Relaxed point defects in Sr2FeMoO6 (I4/m)

Each is one defect in a periodic cell, named by the atoms that it adds and removes. Nearby atoms may have rearranged, and its site needn't be the most stable one. Unless it was free, the lattice is the bulk crystal's, which may come from another functional.

One O vacancy (Fe6Mo6O35Sr12, net moment 22 μB), relaxed in r2SCAN:
59
Lattice="2.7794 -8.3382 -3.9648 8.3382 -2.7794 3.9648 -2.7794 -8.3382 3.9648" pbc="T T T"
Sr 2.78 -11.032 -2.052
O 2.874 -8.267 -1.965
Sr 5.618 -8.391 -1.941
Sr 2.749 -5.54 -1.893
Mo 2.802 -13.815 -0.001
O 1.185 -12.793 0.007
O 6.805 -12.699 0.003
O 3.952 -12.371 -0.037
Fe -0.001 -11.138 0.006
Fe 5.603 -11.101 0.011
O 1.584 -9.882 -0.045
O 7.183 -9.87 0.024
O 4.31 -9.556 -0.002
Mo 2.797 -8.346 -0.006
O 6.816 -7.151 0.002
O 1.27 -7.136 -0.003
Fe 5.564 -5.58 0.032
Mo 2.779 -2.789 0.025
O 1.322 -1.459 0.003
O 3.992 -6.833 0.097
O 1.496 -4.275 0.126
O 2.623 -14.081 1.867
O 8.307 -13.927 1.949
Sr 0.032 -8.41 1.948
O 2.75 -8.393 1.944
O 5.576 -16.674 2.031
Sr 5.595 -13.922 2.004
O -0.025 -11.151 2.033
O 5.522 -11.155 2.004
Sr 2.768 -11.053 2.043
Sr 8.329 -11.12 2.008
Sr 5.556 -8.337 1.971
O 8.386 -8.303 1.95
Sr 2.816 -5.588 1.993
O 5.603 -5.526 2.035
O 2.802 -2.769 1.969
O -0.193 -5.79 2.11
O 4.329 -12.647 3.934
O 6.769 -9.611 3.868
O 4.311 -7.06 3.919
O 7.164 -17.843 3.969
Mo 5.596 -16.671 3.98
O 6.73 -15.117 3.964
O 1.496 -12.375 3.95
O 7.078 -12.33 3.967
Mo 5.563 -11.128 3.951
O 4.061 -9.907 3.989
O 1.254 -9.644 3.972
Fe 8.32 -8.357 3.956
Fe 2.76 -8.34 3.963
O 1.438 -6.815 3.97
O 7.057 -6.787 4.001
Mo 5.551 -5.561 3.97
O 6.76 -4.038 4.025
Sr 5.564 -13.892 5.95
Sr 2.783 -11.123 5.94
O 5.62 -11.076 5.932
Sr 5.518 -8.333 5.87
Fe 5.541 -11.112 7.916
